Relaxed structures: Im-3m Ta(110) on Pmc21 AlGaN2(100) [wurtzite (11-20)]

11 cells of Ta(110) on 3 of AlGaN2(100), with [1-13] along [010]; the film is strained by −0.5% and −1.2% in the plane and +1.0% along its normal. The learned potential PET-MAD placed the film on the substrate, for up to three pairs of terminations. DFT then relaxed up to 6 Å on each side of the interface, with the rest of the substrate held and the rest of the film rigid, and the same atoms of each slab alone.

The interface (Al36Ga36N72Ta55), relaxed in r2SCAN+rVV10:
199
Lattice="0 5.4351 0 -15.2632 0 0 0 0 43.2" pbc="T T F"
N -12.029 1.844 7.271
N -6.941 1.844 7.271
N -1.853 1.844 7.271
N -14.574 3.591 7.271
N -9.486 3.591 7.271
N -4.398 3.591 7.271
Al -10.269 1.993 7.483
Al -5.181 1.993 7.483
Al -0.094 1.993 7.483
Al -12.814 3.441 7.486
Al -7.726 3.441 7.486
Al -2.639 3.441 7.486
N -14.666 0.937 8.839
Ga -12.71 0.9 8.787
N -9.578 0.937 8.839
Ga -7.622 0.9 8.787
N -4.49 0.937 8.839
Ga -2.534 0.9 8.787
Ga -15.253 4.534 8.789
N -12.123 4.497 8.841
Ga -10.166 4.534 8.789
N -7.035 4.497 8.841
Ga -5.078 4.534 8.789
N -1.947 4.497 8.841
Al -15.261 1.819 10.43
N -12.069 1.841 10.405
Al -10.173 1.819 10.43
N -6.981 1.841 10.405
Al -5.085 1.819 10.43
N -1.893 1.841 10.405
N -14.613 3.593 10.405
Al -12.718 3.615 10.431
N -9.526 3.593 10.405
Al -7.63 3.615 10.431
N -4.438 3.593 10.405
Al -2.542 3.615 10.431
N -14.675 0.94 11.983
Ga -12.716 0.913 11.979
N -9.587 0.94 11.983
Ga -7.629 0.913 11.979
N -4.5 0.94 11.983
Ga -2.541 0.913 11.979
Ga -15.26 4.521 11.979
N -12.131 4.494 11.983
Ga -10.172 4.521 11.979
N -7.043 4.494 11.983
Ga -5.084 4.521 11.979
N -1.956 4.494 11.983
Al -10.176 1.816 13.548
Al -5.088 1.816 13.548
Al 0 1.816 13.548
N -12.064 1.854 13.548
N -6.976 1.854 13.548
N -1.889 1.854 13.548
N -14.608 3.581 13.548
Al -12.72 3.619 13.548
N -9.52 3.581 13.548
Al -7.632 3.619 13.548
N -4.433 3.581 13.548
Al -2.544 3.619 13.548
N -14.683 0.944 15.119
Ga -12.722 0.915 15.119
N -9.595 0.944 15.119
Ga -7.634 0.915 15.119
N -4.507 0.944 15.119
Ga -2.546 0.915 15.119
N -12.139 4.491 15.119
Ga -10.178 4.52 15.119
N -7.051 4.491 15.119
Ga -5.09 4.52 15.119
N -1.963 4.491 15.119
Ga -0.002 4.52 15.119
Al -10.176 1.816 16.689
Al -5.088 1.816 16.689
Al 0 1.816 16.689
N -12.064 1.854 16.689
N -6.976 1.854 16.689
N -1.889 1.854 16.689
N -14.608 3.581 16.689
Al -12.72 3.619 16.689
N -9.52 3.581 16.689
Al -7.632 3.619 16.689
N -4.433 3.581 16.689
Al -2.544 3.619 16.689
N -14.683 0.944 18.26
Ga -12.722 0.915 18.26
N -9.595 0.944 18.26
Ga -7.634 0.915 18.26
N -4.507 0.944 18.26
Ga -2.546 0.915 18.26
N -12.139 4.491 18.26
Ga -10.178 4.52 18.26
N -7.051 4.491 18.26
Ga -5.09 4.52 18.26
N -1.963 4.491 18.26
Ga -0.002 4.52 18.26
Al -15.259 1.828 19.825
N -6.997 1.842 19.842
Al -5.104 1.805 19.813
N -12.058 1.86 19.819
N -1.887 1.855 19.811
N -14.6 3.592 19.828
Al -12.712 3.629 19.841
N -4.445 3.564 19.805
Al -2.55 3.609 19.801
Al -10.17 1.814 19.869
N -9.53 3.593 19.85
Al -7.641 3.619 19.861
N -4.49 0.89 21.341
N -1.944 4.5 21.328
Ga -12.723 0.94 21.381
Ga -7.664 0.899 21.417
Ga -2.536 0.895 21.362
N -14.68 0.962 21.391
Ga -15.257 4.539 21.396
N -12.145 4.518 21.423
Ga -10.182 4.519 21.438
Ga -5.122 4.503 21.352
N -9.607 0.95 21.493
N -7.063 4.482 21.466
N -4.416 3.495 22.824
Al -5.065 1.756 22.876
N -12.042 1.928 22.905
N -6.944 1.854 22.918
N -1.91 1.865 22.913
Al -2.536 3.618 22.858
Al -0.025 1.831 22.97
N -14.656 3.602 22.98
N -9.484 3.591 22.995
Al -12.767 3.672 23.005
Al -10.158 1.82 23.137
Al -7.598 3.618 23.112
Ga -12.717 1.03 24.407
N -2.142 4.59 24.362
N -14.68 0.919 24.457
N -4.69 0.876 24.522
Ga -2.603 1.066 24.527
Ga -4.782 4.203 24.514
Ga -6.938 1.002 24.619
Ga -10.178 4.429 24.579
N -12.165 4.525 24.592
Ga -0.111 4.49 24.598
N -7 4.355 24.813
N -9.879 1.048 24.923
Ta -12.577 3.387 26.426
Ta -2.629 4.395 26.371
Ta -8.529 0.001 26.482
Ta -14.273 0.943 26.488
Ta -4.333 2.055 26.482
Ta -11.398 0.44 26.588
Ta -9.857 2.733 26.585
Ta -7.075 2.716 26.601
Ta -5.643 5.102 26.686
Ta -1.651 1.571 26.995
Ta -15.224 3.756 27.111
Ta -3.645 0.512 28.931
Ta -9.192 1.45 28.935
Ta -7.795 3.987 28.941
Ta -10.569 4.388 28.934
Ta -6.41 1.067 28.961
Ta -11.922 1.947 28.974
Ta -5.039 3.503 28.978
Ta -13.292 4.902 28.967
Ta -2.271 3.016 29.097
Ta -0.853 5.422 29.104
Ta -14.682 2.355 29.179
Ta -11.254 0.49 31.335
Ta -14.029 0.984 31.335
Ta -1.541 1.478 31.335
Ta -4.316 1.972 31.335
Ta -7.091 2.466 31.335
Ta -9.866 2.96 31.335
Ta -12.641 3.454 31.335
Ta -0.153 3.948 31.335
Ta -2.928 4.442 31.335
Ta -5.704 4.936 31.335
Ta -8.479 5.431 31.335
Ta -3.619 0.49 33.715
Ta -6.394 0.985 33.715
Ta -9.169 1.479 33.715
Ta -11.944 1.973 33.715
Ta -14.72 2.467 33.715
Ta -2.231 2.961 33.715
Ta -5.006 3.455 33.715
Ta -7.782 3.949 33.715
Ta -10.557 4.443 33.715
Ta -13.332 4.937 33.715
Ta -0.844 5.431 33.715
Ta -11.246 0.492 35.946
Ta -14.021 0.986 35.946
Ta -1.533 1.48 35.946
Ta -4.308 1.974 35.946
Ta -7.083 2.468 35.946
Ta -9.858 2.962 35.946
Ta -12.633 3.456 35.946
Ta -0.145 3.95 35.946
Ta -2.92 4.444 35.946
Ta -5.696 4.938 35.946
Ta -8.471 5.433 35.946

The strained slab of Im-3m Ta(110) alone (Ta55), relaxed in r2SCAN+rVV10:
55
Lattice="0 5.4351 0 -15.2632 0 0 0 0 22.4" pbc="T T F"
Ta -11.267 0.476 6.595
Ta -14.042 0.972 6.595
Ta -1.554 1.465 6.595
Ta -4.329 1.959 6.595
Ta -7.104 2.453 6.595
Ta -9.88 2.948 6.595
Ta -12.654 3.441 6.595
Ta -0.166 3.936 6.595
Ta -2.942 4.43 6.595
Ta -5.717 4.924 6.595
Ta -8.491 5.418 6.595
Ta -3.635 0.478 8.862
Ta -6.41 0.972 8.862
Ta -9.185 1.466 8.862
Ta -11.96 1.959 8.862
Ta -14.735 2.454 8.862
Ta -2.247 2.948 8.861
Ta -5.022 3.442 8.862
Ta -7.798 3.936 8.862
Ta -10.572 4.43 8.862
Ta -13.348 4.924 8.862
Ta -0.86 5.418 8.862
Ta -11.267 0.477 11.202
Ta -14.042 0.972 11.202
Ta -1.554 1.466 11.202
Ta -4.329 1.96 11.202
Ta -7.104 2.454 11.202
Ta -9.879 2.948 11.202
Ta -12.655 3.442 11.202
Ta -0.167 3.936 11.202
Ta -2.942 4.43 11.202
Ta -5.717 4.924 11.202
Ta -8.492 5.418 11.202
Ta -3.632 0.478 13.582
Ta -6.407 0.972 13.582
Ta -9.182 1.466 13.582
Ta -11.957 1.961 13.582
Ta -14.733 2.455 13.582
Ta -2.245 2.949 13.582
Ta -5.02 3.443 13.582
Ta -7.795 3.937 13.582
Ta -10.57 4.431 13.582
Ta -13.345 4.925 13.582
Ta -0.857 5.419 13.582
Ta -11.259 0.479 15.813
Ta -14.034 0.973 15.813
Ta -1.546 1.468 15.813
Ta -4.321 1.962 15.813
Ta -7.096 2.456 15.813
Ta -9.871 2.95 15.813
Ta -12.646 3.444 15.813
Ta -0.158 3.938 15.813
Ta -2.934 4.432 15.813
Ta -5.709 4.926 15.813
Ta -8.484 5.42 15.813

The interface (Al36Ga36N72Ta55), relaxed in r2SCAN+rVV10:
199
Lattice="0 5.4351 0 -15.2632 0 0 0 0 43.2" pbc="T T F"
N -14.648 0.947 7.268
N -9.56 0.947 7.268
N -4.472 0.947 7.268
N -12.105 4.485 7.268
N -7.017 4.485 7.268
N -1.93 4.485 7.268
Ga -12.839 0.736 7.448
Ga -7.752 0.736 7.448
Ga -2.664 0.736 7.448
Ga -10.296 4.695 7.447
Ga -5.208 4.695 7.447
Ga -0.12 4.695 7.447
Al -15.259 1.836 8.775
N -12.06 1.845 8.8
Al -10.171 1.836 8.775
N -6.972 1.845 8.8
Al -5.084 1.836 8.775
N -1.884 1.845 8.8
N -14.607 3.588 8.801
Al -12.718 3.597 8.774
N -9.519 3.588 8.801
Al -7.631 3.597 8.774
N -4.431 3.588 8.801
Al -2.543 3.597 8.774
Ga -12.723 0.906 10.401
Ga -7.635 0.906 10.401
Ga -2.547 0.906 10.401
N -14.685 0.953 10.377
N -9.597 0.953 10.377
N -4.509 0.953 10.377
N -12.142 4.481 10.377
Ga -10.18 4.528 10.401
N -7.054 4.481 10.377
Ga -5.092 4.528 10.401
N -1.966 4.481 10.377
Ga -0.004 4.528 10.401
N -12.069 1.85 11.951
Al -10.177 1.818 11.952
N -6.981 1.85 11.951
Al -5.09 1.818 11.952
N -1.894 1.85 11.951
Al -0.002 1.818 11.952
N -14.614 3.585 11.951
Al -12.722 3.617 11.952
N -9.526 3.585 11.951
Al -7.634 3.617 11.952
N -4.438 3.585 11.951
Al -2.546 3.617 11.952
N -14.683 0.944 13.52
Ga -12.722 0.915 13.52
N -9.595 0.944 13.52
Ga -7.634 0.915 13.52
N -4.507 0.944 13.52
Ga -2.546 0.915 13.52
N -12.139 4.491 13.52
Ga -10.178 4.52 13.52
N -7.051 4.491 13.52
Ga -5.09 4.52 13.52
N -1.963 4.491 13.52
Ga -0.002 4.52 13.52
Al -10.176 1.816 15.091
Al -5.088 1.816 15.091
Al 0 1.816 15.091
N -12.064 1.854 15.091
N -6.976 1.854 15.091
N -1.889 1.854 15.091
N -14.608 3.581 15.091
Al -12.72 3.619 15.091
N -9.52 3.581 15.091
Al -7.632 3.619 15.091
N -4.433 3.581 15.091
Al -2.544 3.619 15.091
N -14.683 0.944 16.661
Ga -12.722 0.915 16.661
N -9.595 0.944 16.661
Ga -7.634 0.915 16.661
N -4.507 0.944 16.661
Ga -2.546 0.915 16.661
N -12.139 4.491 16.661
Ga -10.178 4.52 16.661
N -7.051 4.491 16.661
Ga -5.09 4.52 16.661
N -1.963 4.491 16.661
Ga -0.002 4.52 16.661
Al -10.176 1.816 18.232
Al -5.088 1.816 18.232
Al 0 1.816 18.232
N -12.064 1.854 18.232
N -6.976 1.854 18.232
N -1.889 1.854 18.232
N -14.608 3.581 18.232
Al -12.72 3.619 18.232
N -9.52 3.581 18.232
Al -7.632 3.619 18.232
N -4.433 3.581 18.232
Al -2.544 3.619 18.232
N -14.68 0.941 19.807
Ga -12.723 0.916 19.817
N -9.593 0.927 19.778
Ga -7.631 0.911 19.784
N -4.494 0.945 19.804
Ga -2.539 0.92 19.81
Ga -15.257 4.515 19.82
N -12.139 4.492 19.803
Ga -10.178 4.512 19.802
N -7.045 4.498 19.788
Ga -5.085 4.525 19.805
N -1.948 4.5 19.785
Al -10.186 1.801 21.326
N -6.966 1.859 21.329
Al -7.625 3.614 21.346
Al -2.533 3.631 21.338
Al -15.254 1.806 21.384
Al -5.078 1.829 21.373
N -12.069 1.85 21.408
N -1.887 1.858 21.401
N -14.607 3.576 21.416
Al -12.725 3.614 21.366
N -9.52 3.558 21.371
N -4.422 3.599 21.378
N -9.588 0.866 22.828
N -14.625 0.92 22.93
Ga -7.631 0.913 22.875
N -12.136 4.508 22.911
N -7.039 4.521 22.887
N -1.895 4.544 22.862
Ga -12.678 0.943 23.045
Ga -2.567 0.937 22.984
N -4.517 0.951 22.959
Ga -15.208 4.499 23.038
Ga -10.19 4.463 22.958
Ga -5.087 4.535 22.971
Al -2.506 3.628 24.323
Al -10.053 1.679 24.393
N -7.083 1.931 24.374
Al -7.676 3.708 24.442
Al -15.212 1.711 24.506
Al -5.178 1.836 24.529
N -4.365 3.547 24.45
Al -12.604 3.715 24.512
N -1.841 1.865 24.586
N -9.571 3.553 24.581
N -11.997 1.858 24.687
N -14.613 3.55 24.723
Ta -2.242 0.666 26.406
Ta -7.63 1.664 26.382
Ta -3.988 3.689 26.523
Ta -9.335 4.831 26.476
Ta -13.566 2.591 26.628
Ta -1.113 3.17 26.597
Ta -14.818 5.423 26.632
Ta -10.709 2.505 26.682
Ta -12.04 5.423 26.657
Ta -6.658 4.301 26.976
Ta -4.927 1.045 27.106
Ta -8.645 3.239 28.932
Ta -10.046 0.806 28.988
Ta -12.807 1.243 29.007
Ta -0.317 1.688 28.964
Ta -3.043 2.19 28.995
Ta -11.418 3.774 28.993
Ta -14.206 4.158 28.993
Ta -1.676 4.672 28.98
Ta -7.282 0.306 29.095
Ta -5.862 2.709 29.112
Ta -4.442 5.085 29.189
Ta -14.885 0.245 31.357
Ta -2.397 0.739 31.357
Ta -5.172 1.233 31.357
Ta -7.947 1.727 31.357
Ta -10.722 2.221 31.357
Ta -13.497 2.716 31.357
Ta -1.009 3.21 31.357
Ta -3.784 3.704 31.357
Ta -6.559 4.198 31.357
Ta -9.335 4.692 31.357
Ta -12.11 5.186 31.357
Ta -7.25 0.246 33.737
Ta -10.025 0.74 33.737
Ta -12.8 1.234 33.737
Ta -0.312 1.728 33.737
Ta -3.087 2.223 33.737
Ta -5.862 2.717 33.737
Ta -8.637 3.211 33.737
Ta -11.413 3.705 33.737
Ta -14.188 4.199 33.737
Ta -1.7 4.693 33.737
Ta -4.475 5.187 33.737
Ta -14.877 0.247 35.968
Ta -2.389 0.741 35.968
Ta -5.164 1.235 35.968
Ta -7.939 1.729 35.968
Ta -10.714 2.224 35.968
Ta -13.489 2.718 35.968
Ta -1.001 3.212 35.968
Ta -3.776 3.706 35.968
Ta -6.551 4.2 35.968
Ta -9.326 4.694 35.968
Ta -12.102 5.188 35.968
